Relaxed surfaces of Li3Ag3Sn (P63/m)

Miller indices refer to the conventional cell with roughly a = 7.7 Å, c = 4.8 Å. A slab's termination, or an adsorbate's site, needn't be the most stable one. Unless it was free, the lattice is the bulk crystal's, which may come from another functional.

A (0001) slab with H added as an adsorbate (12 Ag, 1 H, 12 Li and 4 Sn atoms), relaxed in RPBE with the first 14 atoms held:
29
Lattice="7.796 0 0 -3.898 6.7515 0 0 0 21.7539" pbc="T T F"
Li 1.191 3.09 5.918
Li -1.818 4.175 5.918
Li 0.627 6.238 5.918
Sn 3.898 2.251 5.967
Ag 1.689 0.394 6.058
Ag 6.61 1.265 6.058
Ag 3.395 5.092 6.058
Sn 0 4.501 8.158
Ag 0.499 1.668 8.438
Ag -2.703 5.485 8.438
Ag 2.204 6.35 8.438
Li 3.298 0.675 8.464
Li 5.563 2.518 8.464
Li 2.834 3.559 8.464
Ag 6.571 1.277 10.821
Li 1.094 3.184 10.818
Li -1.691 4.214 10.823
Ag 3.372 5.08 10.821
Li 0.574 6.082 10.757
Ag 1.628 0.347 10.912
Sn 3.867 2.221 11.043
Ag 0.437 1.708 13.205
Sn 0.046 4.552 13.237
Ag 2.168 6.434 13.169
Li 3.226 0.527 13.293
Ag -2.776 5.5 13.363
Li 2.785 3.698 13.452
Li 5.574 2.76 13.552
H 4.39 4.031 14.285

A (0001) slab with H added as an adsorbate (12 Ag, 1 H, 12 Li and 4 Sn atoms), relaxed in RPBE with the first 14 atoms held:
29
Lattice="7.796 0 0 -3.898 6.7515 0 0 0 21.7539" pbc="T T F"
Li 1.191 3.09 5.918
Li -1.818 4.175 5.918
Li 0.627 6.238 5.918
Sn 3.898 2.251 5.967
Ag 1.689 0.394 6.058
Ag 6.61 1.265 6.058
Ag 3.395 5.092 6.058
Sn 0 4.501 8.158
Ag 0.499 1.668 8.438
Ag -2.703 5.485 8.438
Ag 2.204 6.35 8.438
Li 3.298 0.675 8.464
Li 5.563 2.518 8.464
Li 2.834 3.559 8.464
Ag 1.677 0.459 10.832
Ag 6.56 1.222 10.832
Ag 3.458 5.07 10.832
Li 1.128 3.23 10.861
Li -1.664 4.159 10.861
Li 0.536 6.113 10.861
Sn 3.898 2.251 11.054
Ag 0.329 1.672 13.213
Ag -2.614 5.631 13.213
Ag 2.285 6.2 13.213
Sn 0 4.501 13.322
Li 3.45 0.688 13.753
Li 5.475 2.643 13.753
Li 2.769 3.42 13.753
H 3.898 2.251 14.545

A (0001) slab with H added as an adsorbate (12 Ag, 1 H, 12 Li and 4 Sn atoms), relaxed in RPBE with the first 14 atoms held:
29
Lattice="7.796 0 0 -3.898 6.7515 0 0 0 21.7539" pbc="T T F"
Li 1.191 3.09 5.918
Li -1.818 4.175 5.918
Li 0.627 6.238 5.918
Sn 3.898 2.251 5.967
Ag 1.689 0.394 6.058
Ag 6.61 1.265 6.058
Ag 3.395 5.092 6.058
Sn 0 4.501 8.158
Ag 0.499 1.668 8.438
Ag -2.703 5.485 8.438
Ag 2.204 6.35 8.438
Li 3.298 0.675 8.464
Li 5.563 2.518 8.464
Li 2.834 3.559 8.464
Li 1.05 3.172 10.818
Li -1.692 4.213 10.812
Ag 3.393 5.064 10.781
Li 0.613 6.07 10.817
Ag 1.651 0.353 10.873
Ag 6.579 1.197 10.882
Sn 3.859 2.236 11.035
Ag 0.501 1.663 13.204
Li 3.312 0.485 13.253
Li 5.694 2.522 13.316
Sn -0.039 4.497 13.301
Ag -2.71 5.431 13.34
Ag 2.25 6.242 13.294
Li 2.714 3.593 13.397
H 3.539 5.042 14.244

A (0001) slab (12 Ag, 12 Li and 4 Sn atoms), relaxed in RPBE with the first 14 atoms held:
28
Lattice="7.796 0 0 -3.898 6.7515 0 0 0 21.7539" pbc="T T F"
Li 1.191 3.09 5.918
Li -1.818 4.175 5.918
Li 0.627 6.238 5.918
Sn 3.898 2.251 5.967
Ag 1.689 0.394 6.058
Ag 6.61 1.265 6.058
Ag 3.395 5.092 6.058
Sn 0 4.501 8.158
Ag 0.499 1.668 8.438
Ag -2.703 5.485 8.438
Ag 2.204 6.35 8.438
Li 3.298 0.675 8.464
Li 5.563 2.518 8.464
Li 2.834 3.559 8.464
Ag 1.689 0.409 10.816
Ag 6.597 1.259 10.816
Li 1.071 3.195 10.799
Li -1.667 4.227 10.799
Ag 3.407 5.084 10.816
Li 0.596 6.081 10.799
Sn 3.898 2.251 11.14
Ag 0.498 1.655 13.207
Ag -2.713 5.493 13.207
Ag 2.216 6.355 13.207
Sn 0 4.501 13.311
Li 3.268 0.504 13.371
Li 5.726 2.578 13.371
Li 2.7 3.67 13.371

A (12-30) slab (18 Ag, 18 Li and 6 Sn atoms), relaxed in RPBE:
42
Lattice="4.9026 0 0 0 20.6263 0 0 0 20.5266" pbc="T T F"
Li 1.226 20.581 7.128
Li 1.226 12.006 7.334
Li 1.226 17.553 7.336
Sn 1.226 2.901 7.395
Ag 1.226 5.777 7.391
Ag 1.226 8.644 7.463
Ag 1.226 14.749 7.749
Sn 3.677 19.082 7.902
Li 3.677 1.389 7.995
Li 3.677 4.484 7.956
Li 3.677 10.178 8.009
Ag 3.677 13.264 8.121
Ag 3.677 7.26 8.193
Ag 3.677 16.263 8.223
Sn 1.226 10.389 9.687
Ag 1.226 1.461 9.805
Li 1.226 7.314 9.809
Li 1.226 19.155 9.802
Li 1.226 4.414 9.952
Ag 1.226 16.339 10.119
Ag 1.226 13.21 10.171
Ag 3.677 2.997 10.356
Ag 3.677 20.494 10.408
Li 3.677 11.792 10.574
Li 3.677 8.892 10.717
Ag 3.677 14.745 10.722
Li 3.677 17.678 10.724
Sn 3.677 5.818 10.84
Ag 1.226 8.946 12.334
Ag 1.226 20.57 12.303
Ag 1.226 2.942 12.405
Li 1.226 6.028 12.517
Li 1.226 14.817 12.532
Li 1.226 11.723 12.571
Sn 1.226 17.75 12.625
Ag 3.677 1.458 12.778
Ag 3.677 7.562 13.064
Ag 3.677 10.429 13.136
Sn 3.677 13.306 13.132
Li 3.677 4.2 13.192
Li 3.677 19.279 13.191
Li 3.677 16.252 13.398

A (12-30) slab with H added as an adsorbate (36 Ag, 1 H, 36 Li and 12 Sn atoms), relaxed in RPBE with the first 42 atoms held:
85
Lattice="9.8052 0 0 0 20.6263 0 0 0 20.5266" pbc="T T F"
Li 1.226 20.581 5.878
Li 6.128 20.581 5.878
Sn 1.226 2.901 6.145
Sn 6.128 2.901 6.145
Ag 1.226 5.777 6.141
Ag 6.128 5.777 6.141
Li 1.226 12.006 6.084
Li 6.128 12.006 6.084
Li 1.226 17.553 6.086
Li 6.128 17.553 6.086
Ag 1.226 8.644 6.213
Ag 6.128 8.644 6.213
Ag 1.226 14.749 6.499
Ag 6.128 14.749 6.499
Li 3.677 1.389 6.745
Li 8.58 1.389 6.745
Li 3.677 4.484 6.706
Li 8.58 4.484 6.706
Sn 3.677 19.082 6.652
Sn 8.58 19.082 6.652
Li 3.677 10.178 6.759
Li 8.58 10.178 6.759
Ag 3.677 7.26 6.943
Ag 8.58 7.26 6.943
Ag 3.677 13.264 6.871
Ag 8.58 13.264 6.871
Ag 3.677 16.263 6.973
Ag 8.58 16.263 6.973
Sn 1.226 10.389 8.437
Sn 6.128 10.389 8.437
Ag 1.226 1.461 8.555
Ag 6.128 1.461 8.555
Li 1.226 7.314 8.559
Li 6.128 7.314 8.559
Li 1.226 19.155 8.552
Li 6.128 19.155 8.552
Li 1.226 4.414 8.702
Li 6.128 4.414 8.702
Ag 1.226 13.21 8.921
Ag 6.128 13.21 8.921
Ag 1.226 16.339 8.869
Ag 6.128 16.339 8.869
Ag 3.668 3.009 9.111
Ag 8.588 3.009 9.111
Ag 3.682 20.485 9.153
Ag 8.575 20.485 9.153
Li 3.676 11.79 9.322
Li 8.581 11.79 9.322
Li 3.681 8.893 9.462
Li 8.575 8.893 9.462
Ag 3.678 14.753 9.475
Ag 8.578 14.753 9.475
Li 3.68 17.682 9.485
Li 8.577 17.682 9.485
Sn 3.693 5.824 9.579
Sn 8.564 5.824 9.579
Ag 6.128 20.525 11.033
Ag 1.226 8.948 11.093
Ag 6.128 8.939 11.093
Ag 1.226 20.558 11.057
Ag 1.226 2.797 11.19
Ag 6.128 2.99 11.177
Li 1.226 5.997 11.291
Li 6.128 6.008 11.286
Li 1.226 11.728 11.331
Li 6.128 11.721 11.324
Li 1.226 14.809 11.289
Li 6.128 14.792 11.289
Sn 1.226 17.748 11.373
Sn 6.128 17.728 11.39
Ag 3.741 1.421 11.515
Ag 8.515 1.421 11.515
Ag 3.674 7.567 11.803
Ag 8.582 7.567 11.803
Ag 3.674 10.427 11.886
Ag 8.583 10.427 11.886
Sn 3.674 13.297 11.866
Sn 8.582 13.297 11.866
Li 3.409 4.244 11.961
Li 8.847 4.244 11.961
Li 3.669 19.248 11.967
Li 8.587 19.248 11.967
H 1.226 4.293 12.249
Li 3.664 16.23 12.155
Li 8.592 16.23 12.155

A (12-30) slab with H added as an adsorbate (36 Ag, 1 H, 36 Li and 12 Sn atoms), relaxed in RPBE with the first 42 atoms held:
85
Lattice="9.8052 0 0 0 20.6263 0 0 0 20.5266" pbc="T T F"
Li 1.226 20.581 5.878
Li 6.128 20.581 5.878
Sn 1.226 2.901 6.145
Sn 6.128 2.901 6.145
Ag 1.226 5.777 6.141
Ag 6.128 5.777 6.141
Li 1.226 12.006 6.084
Li 6.128 12.006 6.084
Li 1.226 17.553 6.086
Li 6.128 17.553 6.086
Ag 1.226 8.644 6.213
Ag 6.128 8.644 6.213
Ag 1.226 14.749 6.499
Ag 6.128 14.749 6.499
Li 3.677 1.389 6.745
Li 8.58 1.389 6.745
Li 3.677 4.484 6.706
Li 8.58 4.484 6.706
Sn 3.677 19.082 6.652
Sn 8.58 19.082 6.652
Li 3.677 10.178 6.759
Li 8.58 10.178 6.759
Ag 3.677 7.26 6.943
Ag 8.58 7.26 6.943
Ag 3.677 13.264 6.871
Ag 8.58 13.264 6.871
Ag 3.677 16.263 6.973
Ag 8.58 16.263 6.973
Sn 1.226 10.389 8.437
Sn 6.128 10.389 8.437
Ag 1.226 1.461 8.555
Ag 6.128 1.461 8.555
Li 1.226 7.314 8.559
Li 6.128 7.314 8.559
Li 1.226 19.155 8.552
Li 6.128 19.155 8.552
Li 1.226 4.414 8.702
Li 6.128 4.414 8.702
Ag 1.226 13.21 8.921
Ag 6.128 13.21 8.921
Ag 1.226 16.339 8.869
Ag 6.128 16.339 8.869
Ag 3.666 3.049 9.127
Ag 8.573 3.003 9.095
Ag 3.673 20.494 9.173
Ag 8.571 20.489 9.166
Li 3.672 11.781 9.319
Li 8.578 11.792 9.318
Sn 3.703 5.884 9.446
Li 3.668 8.861 9.523
Li 8.558 8.892 9.471
Ag 3.674 14.749 9.476
Ag 8.577 14.753 9.476
Li 3.672 17.682 9.473
Li 8.573 17.678 9.475
Sn 8.612 5.819 9.624
Ag 1.163 2.927 11.124
Ag 6.041 8.889 11.108
Ag 1.185 8.956 11.07
Ag 1.194 20.578 11.058
Ag 6.082 20.579 11.052
Ag 6.076 2.979 11.154
Li 6.12 6.037 11.236
Li 1.188 11.721 11.333
Li 6.087 11.705 11.316
Li 1.198 14.798 11.282
Li 6.092 14.797 11.283
Li 1.31 6.05 11.44
Sn 1.202 17.766 11.371
Sn 6.105 17.76 11.366
Ag 3.633 1.501 11.537
Ag 8.515 1.466 11.532
Ag 8.539 7.568 11.821
Ag 3.636 10.384 11.877
Ag 8.526 10.422 11.878
Sn 3.641 13.28 11.863
Sn 8.533 13.3 11.867
Li 8.548 19.28 11.947
Li 8.542 4.217 11.981
Li 3.559 4.38 12.016
Ag 3.594 7.488 11.966
Li 3.649 19.284 11.958
Li 3.647 16.237 12.146
Li 8.55 16.248 12.143
H 2.816 5.988 12.686

A (12-30) slab with H added as an adsorbate (36 Ag, 1 H, 36 Li and 12 Sn atoms), relaxed in RPBE with the first 42 atoms held:
85
Lattice="9.8052 0 0 0 20.6263 0 0 0 20.5266" pbc="T T F"
Li 1.226 20.581 5.878
Li 6.128 20.581 5.878
Sn 1.226 2.901 6.145
Sn 6.128 2.901 6.145
Ag 1.226 5.777 6.141
Ag 6.128 5.777 6.141
Li 1.226 12.006 6.084
Li 6.128 12.006 6.084
Li 1.226 17.553 6.086
Li 6.128 17.553 6.086
Ag 1.226 8.644 6.213
Ag 6.128 8.644 6.213
Ag 1.226 14.749 6.499
Ag 6.128 14.749 6.499
Li 3.677 1.389 6.745
Li 8.58 1.389 6.745
Li 3.677 4.484 6.706
Li 8.58 4.484 6.706
Sn 3.677 19.082 6.652
Sn 8.58 19.082 6.652
Li 3.677 10.178 6.759
Li 8.58 10.178 6.759
Ag 3.677 7.26 6.943
Ag 8.58 7.26 6.943
Ag 3.677 13.264 6.871
Ag 8.58 13.264 6.871
Ag 3.677 16.263 6.973
Ag 8.58 16.263 6.973
Sn 1.226 10.389 8.437
Sn 6.128 10.389 8.437
Ag 1.226 1.461 8.555
Ag 6.128 1.461 8.555
Li 1.226 7.314 8.559
Li 6.128 7.314 8.559
Li 1.226 19.155 8.552
Li 6.128 19.155 8.552
Li 1.226 4.414 8.702
Li 6.128 4.414 8.702
Ag 1.226 13.21 8.921
Ag 6.128 13.21 8.921
Ag 1.226 16.339 8.869
Ag 6.128 16.339 8.869
Ag 3.68 3.005 9.084
Ag 8.577 3.005 9.084
Ag 3.677 20.49 9.164
Ag 8.579 20.49 9.164
Li 3.679 11.8 9.326
Li 8.578 11.8 9.326
Li 3.732 8.885 9.436
Li 8.525 8.885 9.436
Ag 3.677 14.758 9.477
Ag 8.579 14.758 9.477
Li 3.676 17.684 9.474
Li 8.58 17.684 9.474
Sn 3.685 5.826 9.587
Sn 8.572 5.826 9.587
Ag 1.226 8.977 10.938
Ag 6.128 8.915 11.126
Ag 1.226 20.587 11.051
Ag 6.128 20.584 11.051
Ag 1.226 2.966 11.157
Ag 6.128 2.975 11.16
Li 1.226 6.064 11.28
Li 6.128 6.075 11.287
Li 1.226 11.777 11.327
Li 6.128 11.764 11.328
Li 1.226 14.827 11.289
Li 6.128 14.826 11.288
Sn 1.226 17.77 11.37
Sn 6.128 17.77 11.374
Ag 3.679 1.478 11.523
Ag 8.577 1.478 11.523
Ag 3.626 7.576 11.823
Ag 8.63 7.576 11.823
Ag 3.728 10.464 11.827
Ag 8.529 10.464 11.827
Sn 3.671 13.334 11.883
Sn 8.585 13.334 11.883
Li 3.675 19.29 11.943
Li 8.582 19.29 11.943
Li 3.671 4.236 11.952
Li 8.585 4.236 11.952
Li 3.674 16.269 12.154
Li 8.582 16.269 12.154
H 1.226 7.758 12.264

A (11-20) slab (12 Ag, 12 Li and 4 Sn atoms), relaxed in RPBE:
28
Lattice="4.9026 0 0 0 13.5031 0 0 0 21.66" pbc="T T F"
Li 3.677 9.562 7.216
Ag 1.226 0.383 7.493
Li 1.226 3.145 7.805
Ag 3.677 12.402 7.977
Li 1.226 6.157 8.105
Ag 3.677 1.72 8.503
Sn 1.226 9.075 8.618
Sn 3.677 4.562 8.679
Li 3.677 7.453 9.366
Ag 1.226 11.785 9.438
Li 3.677 10.323 10.037
Ag 1.226 1.24 10.243
Li 1.226 4.187 10.489
Ag 1.226 7.219 10.841
Ag 3.677 13.035 10.819
Li 3.677 2.564 11.171
Ag 3.677 5.512 11.417
Li 1.226 9.932 11.623
Ag 3.677 8.47 12.222
Li 1.226 12.802 12.294
Sn 1.226 2.189 12.981
Sn 3.677 11.18 13.042
Ag 1.226 5.031 13.157
Li 3.677 0.595 13.555
Ag 1.226 7.853 13.683
Li 3.677 3.607 13.855
Ag 3.677 6.369 14.167
Li 1.226 10.692 14.444

A (11-20) slab with H added as an adsorbate (24 Ag, 1 H, 24 Li and 8 Sn atoms), relaxed in RPBE with the first 28 atoms held:
57
Lattice="9.8052 0 0 0 13.5031 0 0 0 21.66" pbc="T T F"
Li 3.677 9.562 5.966
Li 8.58 9.562 5.966
Ag 1.226 0.383 6.243
Ag 6.128 0.383 6.243
Li 1.226 3.145 6.555
Li 6.128 3.145 6.555
Ag 3.677 12.402 6.727
Ag 8.58 12.402 6.727
Li 1.226 6.157 6.855
Li 6.128 6.157 6.855
Ag 3.677 1.72 7.253
Ag 8.58 1.72 7.253
Sn 3.677 4.562 7.429
Sn 8.58 4.562 7.429
Sn 1.226 9.075 7.368
Sn 6.128 9.075 7.368
Li 3.677 7.453 8.116
Li 8.58 7.453 8.116
Ag 1.226 11.785 8.188
Ag 6.128 11.785 8.188
Li 3.677 10.323 8.787
Li 8.58 10.323 8.787
Ag 1.226 1.24 8.993
Ag 6.128 1.24 8.993
Li 1.226 4.187 9.239
Li 6.128 4.187 9.239
Ag 3.677 13.035 9.569
Ag 8.58 13.035 9.569
Ag 6.128 7.178 9.577
Ag 1.226 7.245 9.704
Li 3.678 2.576 9.907
Li 8.579 2.576 9.907
Ag 3.674 5.502 10.166
Ag 8.583 5.502 10.166
Li 6.128 9.898 10.345
Li 1.226 9.929 10.367
Ag 3.678 8.458 10.96
Ag 8.579 8.458 10.96
Li 6.128 12.785 11.016
Li 1.226 12.761 11.119
Sn 1.226 2.16 11.701
Sn 6.128 2.191 11.719
Sn 3.664 11.176 11.747
Sn 8.593 11.176 11.747
Ag 1.226 5.029 11.849
Ag 6.128 5.017 11.909
Li 3.694 0.564 12.324
Li 8.563 0.564 12.324
Ag 6.128 7.841 12.424
Li 3.67 3.587 12.598
Li 8.587 3.587 12.598
Ag 1.226 7.78 12.617
Ag 3.709 6.326 12.903
Ag 8.548 6.326 12.903
Li 6.128 10.695 13.163
Li 1.226 10.432 13.311
H 1.226 8.759 14.06

A (11-20) slab with H added as an adsorbate (24 Ag, 1 H, 24 Li and 8 Sn atoms), relaxed in RPBE with the first 28 atoms held:
57
Lattice="9.8052 0 0 0 13.5031 0 0 0 21.66" pbc="T T F"
Li 3.677 9.562 5.966
Li 8.58 9.562 5.966
Ag 1.226 0.383 6.243
Ag 6.128 0.383 6.243
Li 1.226 3.145 6.555
Li 6.128 3.145 6.555
Ag 3.677 12.402 6.727
Ag 8.58 12.402 6.727
Li 1.226 6.157 6.855
Li 6.128 6.157 6.855
Ag 3.677 1.72 7.253
Ag 8.58 1.72 7.253
Sn 3.677 4.562 7.429
Sn 8.58 4.562 7.429
Sn 1.226 9.075 7.368
Sn 6.128 9.075 7.368
Li 3.677 7.453 8.116
Li 8.58 7.453 8.116
Ag 1.226 11.785 8.188
Ag 6.128 11.785 8.188
Li 3.677 10.323 8.787
Li 8.58 10.323 8.787
Ag 1.226 1.24 8.993
Ag 6.128 1.24 8.993
Li 1.226 4.187 9.239
Li 6.128 4.187 9.239
Ag 3.677 13.035 9.569
Ag 8.58 13.035 9.569
Ag 1.25 7.189 9.6
Ag 6.155 7.187 9.599
Li 3.673 2.599 9.944
Li 8.554 2.567 9.904
Ag 3.694 5.53 10.132
Ag 8.636 5.483 10.197
Li 6.118 9.907 10.349
Li 1.228 9.902 10.358
Ag 3.653 8.448 11.01
Ag 8.535 8.447 10.963
Li 6.128 12.793 11.03
Li 1.223 12.774 11.05
Sn 1.2 2.162 11.679
Sn 6.097 2.208 11.727
Sn 3.692 11.173 11.748
Sn 8.587 11.152 11.774
Ag 6.131 5.029 11.872
Ag 1.211 5.005 12.043
Li 3.668 0.571 12.305
Li 8.558 0.559 12.324
Ag 1.168 7.882 12.419
Ag 6.07 7.818 12.462
Li 8.554 3.606 12.607
Li 3.611 3.623 12.742
Ag 3.658 6.347 12.93
Ag 8.54 6.377 12.936
Li 1.247 10.682 13.187
Li 6.134 10.663 13.184
H 2.515 5.044 13.527

A (11-20) slab with H added as an adsorbate (24 Ag, 1 H, 24 Li and 8 Sn atoms), relaxed in RPBE with the first 28 atoms held:
57
Lattice="9.8052 0 0 0 13.5031 0 0 0 21.66" pbc="T T F"
Li 3.677 9.562 5.966
Li 8.58 9.562 5.966
Ag 1.226 0.383 6.243
Ag 6.128 0.383 6.243
Li 1.226 3.145 6.555
Li 6.128 3.145 6.555
Ag 3.677 12.402 6.727
Ag 8.58 12.402 6.727
Li 1.226 6.157 6.855
Li 6.128 6.157 6.855
Ag 3.677 1.72 7.253
Ag 8.58 1.72 7.253
Sn 3.677 4.562 7.429
Sn 8.58 4.562 7.429
Sn 1.226 9.075 7.368
Sn 6.128 9.075 7.368
Li 3.677 7.453 8.116
Li 8.58 7.453 8.116
Ag 1.226 11.785 8.188
Ag 6.128 11.785 8.188
Li 3.677 10.323 8.787
Li 8.58 10.323 8.787
Ag 1.226 1.24 8.993
Ag 6.128 1.24 8.993
Li 1.226 4.187 9.239
Li 6.128 4.187 9.239
Ag 3.677 13.035 9.569
Ag 8.58 13.035 9.569
Ag 1.216 7.205 9.611
Ag 6.112 7.213 9.598
Li 3.697 2.59 9.868
Li 8.466 2.583 9.855
Ag 3.67 5.501 10.18
Ag 8.55 5.506 10.172
Li 1.216 9.903 10.356
Li 6.114 9.909 10.366
Ag 8.565 8.447 10.96
Ag 3.665 8.458 10.979
Li 1.203 12.75 10.987
Li 6.126 12.768 11.019
Sn 6.151 2.217 11.684
Sn 1.057 2.252 11.755
Sn 8.561 11.148 11.768
Sn 3.656 11.173 11.771
Ag 6.108 5.05 11.928
Ag 1.207 5.088 11.924
Li 3.774 0.571 12.316
Li 8.522 0.539 12.36
Ag 1.212 7.886 12.476
Ag 6.113 7.862 12.461
Li 3.683 3.598 12.637
Li 8.5 3.641 12.712
H 2.619 2.003 12.773
Ag 3.663 6.364 12.936
Ag 8.559 6.39 12.937
Li 1.204 10.703 13.183
Li 6.106 10.677 13.18
